Relaxed structures: P63/mmc Mo2GaC(0001) on P63/mmc K3As(0001)

13 cells of Mo2GaC(0001) on 4 of K3As(0001), with [2-750] along [11-20]; the film is strained by +4.8% and +4.8% in the plane and −6.2% along its normal. The learned potential PET-MAD placed the film on the substrate, for up to three pairs of terminations. DFT then relaxed up to 6 Å on each side of the interface, with the rest of the substrate held and the rest of the film rigid, and the same atoms of each slab alone.

The interface (20 As, 26 C, 26 Ga, 60 K and 52 Mo atoms), relaxed in r2SCAN+rVV10:
184
Lattice="11.5095 0 0 -5.7547 9.9675 0 0 0 50.4" pbc="T T F"
K 0.006 3.327 6.998
K 5.761 3.327 6.998
K -2.871 8.311 6.998
K 2.884 8.311 6.998
K 0.006 0.001 8.756
K 5.761 0.001 8.756
As 2.871 1.655 8.75
As 8.626 1.655 8.75
K -2.871 4.985 8.756
K 2.884 4.985 8.756
As -0.006 6.639 8.75
As 5.749 6.639 8.75
K -0.001 3.322 10.496
K 5.753 3.322 10.496
K -2.879 8.306 10.496
K 2.876 8.306 10.496
K 2.877 1.661 12.18
K 8.632 1.661 12.18
K 0 6.645 12.18
K 5.755 6.645 12.18
K 0 0 13.889
K 5.755 0 13.889
As 0 3.322 13.889
As 5.755 3.322 13.889
K -2.877 4.984 13.889
K 2.877 4.984 13.889
As -2.877 8.306 13.889
As 2.877 8.306 13.889
K 2.877 1.661 15.598
K 8.632 1.661 15.598
K 0 6.645 15.598
K 5.755 6.645 15.598
K 0 3.322 17.265
K 5.755 3.322 17.265
K -2.877 8.306 17.265
K 2.877 8.306 17.265
K 0 0 18.974
K 5.755 0 18.974
As 2.877 1.661 18.974
As 8.632 1.661 18.974
K -2.877 4.984 18.974
K 2.877 4.984 18.974
As 0 6.645 18.974
As 5.755 6.645 18.974
K 0 3.322 20.683
K 5.755 3.322 20.683
K -2.877 8.306 20.683
K 2.877 8.306 20.683
K 2.877 1.661 22.35
K 8.632 1.661 22.35
K 0 6.645 22.35
K 5.755 6.645 22.35
K 0 0 24.059
K 5.755 0 24.059
As 0 3.322 24.059
As 5.755 3.322 24.059
K -2.877 4.984 24.059
K 2.877 4.984 24.059
As -2.877 8.306 24.059
As 2.877 8.306 24.059
K 2.877 1.661 25.768
K 8.632 1.661 25.768
K 0 6.645 25.768
K 5.755 6.645 25.768
K 0.463 3.631 27.389
K 5.327 3.587 27.383
K 2.931 7.826 27.372
K -2.843 8.325 27.39
As 2.89 1.771 29.078
As 5.832 6.662 29.076
As 0.138 6.762 29.066
K -5.67 9.956 30.148
K 5.696 0.13 30.191
K 2.981 5.064 30.176
K -2.666 5.199 30.186
K -2.838 8.436 30.586
K 0.243 3.367 30.716
K 5.903 3.58 30.709
K 2.827 8.335 30.706
As 8.803 1.845 31.598
Mo 7.559 0.675 33.617
Mo 10.494 1.368 33.614
Mo 2.244 2.116 33.614
Mo 8.414 3.558 33.61
Mo 6.187 6.021 33.606
Mo 0.796 7.47 33.636
Mo 5.181 2.916 33.747
Mo 0.032 4.517 33.736
Mo 3.033 5.18 33.718
Mo -2.259 6.763 33.709
Mo 4.009 8.235 33.734
Mo -4.469 9.048 33.704
Mo -1.364 9.746 33.717
C 0.835 0.894 34.611
C 7.934 5.405 34.593
C 0.469 9.3 34.608
C 9.257 0.1 34.715
C 3.934 1.581 34.736
C 7.055 2.388 34.703
C -1.343 3.158 34.67
C 1.754 3.854 34.704
C 4.88 4.749 34.658
C 2.593 7.01 34.654
C 5.757 7.744 34.739
C -2.712 8.523 34.738
C -0.496 6.249 34.769
Mo 2.607 0.347 35.832
Mo 5.751 1.101 35.815
Mo 0.406 2.617 35.788
Mo 6.635 4.188 35.789
Mo -1.825 4.919 35.813
Mo 4.405 6.465 35.824
Mo -4.012 7.223 35.835
Mo -0.901 8.033 35.849
Mo 2.18 8.787 35.795
Mo 5.286 9.582 35.835
Mo 8.838 1.886 35.877
Mo 3.505 3.416 35.851
Mo 1.319 5.729 35.852
Ga 7.495 0.602 37.795
Ga 10.594 1.369 37.795
Ga 2.183 2.135 37.795
Ga 5.282 2.902 37.795
Ga 8.38 3.669 37.795
Ga -0.03 4.435 37.795
Ga 3.068 5.202 37.795
Ga 6.167 5.969 37.795
Ga -2.244 6.736 37.795
Ga 0.855 7.502 37.795
Ga 3.954 8.269 37.795
Ga -4.457 9.036 37.795
Ga -1.359 9.803 37.795
Mo 2.625 0.347 39.76
Mo 5.724 1.114 39.76
Mo 8.822 1.881 39.76
Mo 0.412 2.647 39.76
Mo 3.51 3.414 39.76
Mo 6.609 4.181 39.76
Mo -1.802 4.948 39.76
Mo 1.297 5.714 39.76
Mo 4.396 6.481 39.76
Mo -4.015 7.248 39.76
Mo -0.916 8.015 39.76
Mo 2.182 8.781 39.76
Mo 5.281 9.548 39.76
C 9.265 0.092 40.863
C 0.854 0.859 40.863
C 3.953 1.626 40.863
C 7.051 2.393 40.863
C -1.36 3.159 40.863
C 1.739 3.926 40.863
C 4.838 4.693 40.863
C 7.937 5.459 40.863
C -0.474 6.226 40.863
C 2.624 6.993 40.863
C 5.723 7.76 40.863
C -2.688 8.526 40.863
C 0.411 9.293 40.863
Mo 7.495 0.602 41.963
Mo 10.593 1.369 41.963
Mo 2.183 2.136 41.963
Mo 5.281 2.902 41.963
Mo 8.38 3.669 41.963
Mo -0.031 4.436 41.963
Mo 3.068 5.203 41.963
Mo 6.167 5.969 41.963
Mo -2.244 6.736 41.963
Mo 0.855 7.503 41.963
Mo 3.953 8.27 41.963
Mo -4.457 9.036 41.963
Mo -1.359 9.803 41.963
Ga 2.633 0.348 43.982
Ga 5.732 1.114 43.982
Ga 8.831 1.881 43.982
Ga 0.42 2.648 43.982
Ga 3.518 3.415 43.982
Ga 6.617 4.181 43.982
Ga -1.794 4.948 43.982
Ga 1.305 5.715 43.982
Ga 4.404 6.481 43.982
Ga -4.007 7.248 43.982
Ga -0.908 8.015 43.982
Ga 2.19 8.782 43.982
Ga 5.289 9.548 43.982

The strained slab of P63/mmc Mo2GaC(0001) alone (26 C, 26 Ga and 52 Mo atoms), relaxed in r2SCAN+rVV10:
104
Lattice="11.5095 0 0 -5.7547 9.9675 0 0 0 24" pbc="T T F"
Mo 7.631 0.732 6.829
Mo -0.78 1.499 6.829
Mo 2.319 2.266 6.829
Mo 5.418 3.033 6.829
Mo 8.517 3.799 6.829
Mo 0.106 4.566 6.829
Mo 3.204 5.333 6.829
Mo 6.303 6.099 6.829
Mo -2.108 6.866 6.829
Mo 0.991 7.633 6.829
Mo 4.09 8.4 6.829
Mo -4.321 9.166 6.829
Mo -1.222 9.933 6.829
C 9.402 0.221 7.841
C 0.991 0.987 7.841
C 4.09 1.754 7.841
C 7.189 2.521 7.841
C -1.222 3.288 7.841
C 1.877 4.054 7.841
C 4.975 4.821 7.841
C 8.074 5.588 7.841
C -0.337 6.354 7.841
C 2.762 7.121 7.841
C 5.861 7.888 7.841
C -2.55 8.655 7.841
C 0.549 9.421 7.841
Mo 2.765 0.475 8.986
Mo 5.864 1.242 8.986
Mo 8.962 2.009 8.986
Mo 0.552 2.776 8.986
Mo 3.65 3.543 8.986
Mo 6.749 4.309 8.986
Mo -1.662 5.076 8.986
Mo 1.437 5.843 8.986
Mo 4.536 6.609 8.986
Mo -3.875 7.376 8.986
Mo -0.777 8.143 8.986
Mo 2.322 8.91 8.986
Mo 5.421 9.676 8.986
Ga 7.632 0.732 10.949
Ga -0.779 1.499 10.949
Ga 2.32 2.266 10.949
Ga 5.418 3.033 10.949
Ga 8.517 3.799 10.949
Ga 0.106 4.566 10.949
Ga 3.205 5.333 10.949
Ga 6.304 6.099 10.949
Ga -2.107 6.866 10.949
Ga 0.992 7.633 10.949
Ga 4.09 8.4 10.949
Ga -4.32 9.166 10.949
Ga -1.222 9.933 10.949
Mo 2.762 0.478 12.914
Mo 5.86 1.245 12.914
Mo 8.959 2.011 12.914
Mo 0.548 2.778 12.914
Mo 3.647 3.545 12.914
Mo 6.746 4.311 12.914
Mo -1.665 5.078 12.914
Mo 1.434 5.845 12.914
Mo 4.532 6.612 12.914
Mo -3.878 7.378 12.914
Mo -0.78 8.145 12.914
Mo 2.319 8.912 12.914
Mo 5.418 9.679 12.914
C 9.401 0.223 14.017
C 0.991 0.99 14.017
C 4.089 1.756 14.017
C 7.188 2.523 14.017
C -1.223 3.29 14.017
C 1.876 4.057 14.017
C 4.975 4.823 14.017
C 8.073 5.59 14.017
C -0.337 6.357 14.017
C 2.761 7.123 14.017
C 5.86 7.89 14.017
C -2.551 8.657 14.017
C 0.548 9.424 14.017
Mo 7.632 0.733 15.117
Mo -0.779 1.5 15.117
Mo 2.319 2.266 15.117
Mo 5.418 3.033 15.117
Mo 8.517 3.8 15.117
Mo 0.106 4.566 15.117
Mo 3.205 5.333 15.117
Mo 6.303 6.1 15.117
Mo -2.107 6.867 15.117
Mo 0.991 7.633 15.117
Mo 4.09 8.4 15.117
Mo -4.321 9.167 15.117
Mo -1.222 9.934 15.117
Ga 2.77 0.478 17.136
Ga 5.869 1.245 17.136
Ga 8.967 2.012 17.136
Ga 0.557 2.778 17.136
Ga 3.655 3.545 17.136
Ga 6.754 4.312 17.136
Ga -1.657 5.079 17.136
Ga 1.442 5.845 17.136
Ga 4.541 6.612 17.136
Ga -3.87 7.379 17.136
Ga -0.771 8.146 17.136
Ga 2.327 8.912 17.136
Ga 5.426 9.679 17.136

The interface (20 As, 26 C, 26 Ga, 60 K and 52 Mo atoms), relaxed in r2SCAN+rVV10:
184
Lattice="11.5095 0 0 -5.7547 9.9675 0 0 0 50.4" pbc="T T F"
K 0.006 3.327 6.895
K 5.761 3.327 6.895
K -2.871 8.311 6.895
K 2.884 8.311 6.895
As 2.871 1.655 8.648
As 8.626 1.655 8.648
As -0.006 6.639 8.648
As 5.749 6.639 8.648
K 0.006 0.001 8.653
K 5.761 0.001 8.653
K -2.871 4.985 8.653
K 2.884 4.985 8.653
K -0.001 3.322 10.393
K 5.753 3.322 10.393
K -2.879 8.306 10.393
K 2.876 8.306 10.393
K 2.877 1.661 12.078
K 8.632 1.661 12.078
K 0 6.645 12.078
K 5.755 6.645 12.078
K 0 0 13.787
K 5.755 0 13.787
As 0 3.322 13.787
As 5.755 3.322 13.787
K -2.877 4.984 13.787
K 2.877 4.984 13.787
As -2.877 8.306 13.787
As 2.877 8.306 13.787
K 2.877 1.661 15.496
K 8.632 1.661 15.496
K 0 6.645 15.496
K 5.755 6.645 15.496
K 0 3.322 17.163
K 5.755 3.322 17.163
K -2.877 8.306 17.163
K 2.877 8.306 17.163
K 0 0 18.872
K 5.755 0 18.872
As 2.877 1.661 18.872
As 8.632 1.661 18.872
K -2.877 4.984 18.872
K 2.877 4.984 18.872
As 0 6.645 18.872
As 5.755 6.645 18.872
K 0 3.322 20.581
K 5.755 3.322 20.581
K -2.877 8.306 20.581
K 2.877 8.306 20.581
K 2.877 1.661 22.247
K 8.632 1.661 22.247
K 0 6.645 22.247
K 5.755 6.645 22.247
K 0 0 23.957
K 5.755 0 23.957
As 0 3.322 23.957
As 5.755 3.322 23.957
K -2.877 4.984 23.957
K 2.877 4.984 23.957
As -2.877 8.306 23.957
As 2.877 8.306 23.957
K 2.877 1.661 25.666
K 8.632 1.661 25.666
K 0 6.645 25.666
K 5.755 6.645 25.666
K 2.638 8.424 27.215
K -0.35 3.594 27.364
K 6.13 3.375 27.614
K -2.743 8.049 27.649
As 9.019 1.533 28.776
As 0.015 6.834 28.803
As 5.662 6.391 29.114
K -5.448 9.659 29.36
K 2.303 4.833 29.636
K -2.774 4.819 29.998
K 6.26 0.718 30.241
K 3.01 8.259 30.294
As 2.932 1.422 30.525
K -0.284 2.139 31.216
K -1.399 8.343 31.337
Ga 6.113 6.957 31.47
K 4.525 4.079 31.626
Ga 1.257 6.206 32.686
Ga 8.599 0.795 32.814
Ga 2.939 1.281 32.981
Ga 7.336 5.459 33.193
Ga -1.333 5.773 33.232
Ga 3.783 6.721 33.226
Ga -3.94 8.399 33.227
Ga 1.58 8.647 33.244
Ga 4.849 9.126 33.188
Ga 6.525 2.396 33.327
Ga 9.175 3.309 33.31
Ga 1.259 3.813 33.316
Mo 4.656 2.774 35.228
Mo 0.202 7.341 35.194
Mo -2.216 9.771 35.184
Mo 6.909 0.541 35.259
Mo 9.813 1.318 35.286
Mo 1.527 2.173 35.259
Mo -0.754 4.323 35.338
Mo 2.395 5.246 35.292
Mo 5.491 5.987 35.308
Mo -2.955 6.706 35.258
Mo 7.643 3.702 35.391
Mo 3.261 8.24 35.383
Mo 6.283 9.019 35.395
C 5.01 1.01 36.204
C -1.601 7.986 36.212
C 1.911 0.341 36.339
C -0.284 2.566 36.336
C 2.852 3.391 36.28
C 5.85 4.158 36.34
C 8.113 1.862 36.401
C -2.501 4.944 36.414
C 0.596 5.643 36.355
C 3.723 6.452 36.417
C 6.801 7.232 36.393
C 1.441 8.703 36.374
C 4.545 9.555 36.449
Mo 3.265 1.578 37.441
Mo 4.135 4.623 37.445
Mo -0.327 9.242 37.364
Mo 8.526 0.077 37.514
Mo 0.157 0.869 37.484
Mo 6.315 2.319 37.454
Mo 9.444 3.121 37.508
Mo 1.069 3.887 37.473
Mo 7.244 5.471 37.506
Mo -1.168 6.203 37.464
Mo 1.883 6.943 37.491
Mo 5.032 7.729 37.527
Mo -3.357 8.495 37.467
Ga 6.791 0.567 39.436
Ga 9.889 1.334 39.436
Ga 1.478 2.1 39.436
Ga 4.577 2.867 39.436
Ga 7.676 3.634 39.436
Ga -0.735 4.401 39.436
Ga 2.364 5.167 39.436
Ga 5.463 5.934 39.436
Ga -2.948 6.701 39.436
Ga 0.15 7.468 39.436
Ga 3.249 8.234 39.436
Ga -5.162 9.001 39.436
Ga -2.063 9.768 39.436
Mo 8.562 0.057 41.421
Mo 0.151 0.824 41.421
Mo 3.25 1.59 41.421
Mo 6.349 2.357 41.421
Mo 9.447 3.124 41.421
Mo 1.036 3.891 41.421
Mo 4.135 4.657 41.421
Mo 7.234 5.424 41.421
Mo -1.177 6.191 41.421
Mo 1.922 6.958 41.421
Mo 5.021 7.724 41.421
Mo -3.39 8.491 41.421
Mo -0.291 9.258 41.421
C 1.921 0.313 42.579
C 5.02 1.08 42.579
C 8.118 1.847 42.579
C -0.292 2.613 42.579
C 2.806 3.38 42.579
C 5.905 4.147 42.579
C -2.506 4.913 42.579
C 0.593 5.68 42.579
C 3.692 6.447 42.579
C 6.79 7.214 42.579
C -1.62 7.98 42.579
C 1.478 8.747 42.579
C 4.577 9.514 42.579
Mo 6.791 0.569 43.525
Mo 9.89 1.335 43.525
Mo 1.479 2.102 43.525
Mo 4.578 2.869 43.525
Mo 7.676 3.635 43.525
Mo -0.734 4.402 43.525
Mo 2.364 5.169 43.525
Mo 5.463 5.936 43.525
Mo -2.948 6.702 43.525
Mo 0.151 7.469 43.525
Mo 3.25 8.236 43.525
Mo -5.161 9.003 43.525
Mo -2.062 9.769 43.525

The strained slab of P63/mmc Mo2GaC(0001) alone (26 C, 26 Ga and 52 Mo atoms), relaxed in r2SCAN+rVV10:
104
Lattice="11.5095 0 0 -5.7547 9.9675 0 0 0 24" pbc="T T F"
Ga 8.571 0.075 6.864
Ga 0.161 0.844 6.863
Ga 3.26 1.603 6.863
Ga 6.353 2.376 6.863
Ga 9.458 3.142 6.863
Ga 1.037 3.909 6.864
Ga 4.149 4.686 6.863
Ga 7.241 5.439 6.863
Ga -1.167 6.21 6.863
Ga 1.933 6.972 6.862
Ga 5.022 7.739 6.863
Ga -3.382 8.511 6.864
Ga -0.285 9.278 6.863
Mo 6.806 0.58 8.888
Mo 9.906 1.346 8.888
Mo 1.495 2.114 8.887
Mo 4.592 2.881 8.887
Mo 7.692 3.646 8.888
Mo -0.72 4.414 8.889
Mo 2.38 5.18 8.888
Mo 5.479 5.948 8.891
Mo -2.933 6.714 8.887
Mo 0.167 7.481 8.887
Mo 3.264 8.247 8.889
Mo -5.147 9.014 8.886
Mo -2.047 9.78 8.89
C 1.933 0.328 9.97
C 5.032 1.095 9.97
C 8.131 1.861 9.97
C -0.28 2.628 9.971
C 2.819 3.395 9.97
C 5.918 4.161 9.97
C -2.494 4.928 9.971
C 0.606 5.695 9.97
C 3.704 6.462 9.971
C 6.803 7.229 9.971
C -1.608 7.995 9.97
C 1.49 8.762 9.97
C 4.589 9.529 9.97
Mo 8.571 0.074 11.07
Mo 0.161 0.84 11.069
Mo 3.259 1.607 11.069
Mo 6.358 2.374 11.069
Mo 9.456 3.14 11.07
Mo 1.046 3.907 11.07
Mo 4.144 4.674 11.07
Mo 7.244 5.441 11.07
Mo -1.167 6.208 11.07
Mo 1.931 6.974 11.07
Mo 5.03 7.742 11.07
Mo -3.381 8.508 11.069
Mo -0.282 9.274 11.07
Ga 6.798 0.585 13.047
Ga 9.897 1.351 13.047
Ga 1.486 2.118 13.047
Ga 4.585 2.885 13.047
Ga 7.683 3.651 13.047
Ga -0.728 4.418 13.047
Ga 2.371 5.185 13.047
Ga 5.47 5.952 13.047
Ga -2.941 6.718 13.047
Ga 0.158 7.485 13.047
Ga 3.256 8.252 13.047
Ga -5.154 9.019 13.047
Ga -2.055 9.785 13.047
Mo 8.569 0.074 15.032
Mo 0.159 0.841 15.032
Mo 3.257 1.608 15.032
Mo 6.356 2.375 15.032
Mo 9.455 3.141 15.032
Mo 1.044 3.908 15.032
Mo 4.143 4.675 15.032
Mo 7.241 5.442 15.032
Mo -1.169 6.208 15.032
Mo 1.929 6.975 15.032
Mo 5.028 7.742 15.032
Mo -3.383 8.508 15.032
Mo -0.284 9.275 15.032
C 1.928 0.331 16.19
C 5.027 1.097 16.19
C 8.126 1.864 16.19
C -0.285 2.631 16.19
C 2.814 3.398 16.19
C 5.912 4.164 16.19
C -2.498 4.931 16.19
C 0.6 5.698 16.19
C 3.699 6.464 16.19
C 6.798 7.231 16.19
C -1.613 7.998 16.19
C 1.486 8.765 16.19
C 4.584 9.531 16.19
Mo 6.798 0.586 17.136
Mo 9.897 1.353 17.136
Mo 1.486 2.119 17.136
Mo 4.585 2.886 17.136
Mo 7.684 3.653 17.136
Mo -0.727 4.42 17.136
Mo 2.372 5.186 17.136
Mo 5.47 5.953 17.136
Mo -2.94 6.72 17.136
Mo 0.158 7.487 17.136
Mo 3.257 8.253 17.136
Mo -5.154 9.02 17.136
Mo -2.055 9.787 17.136
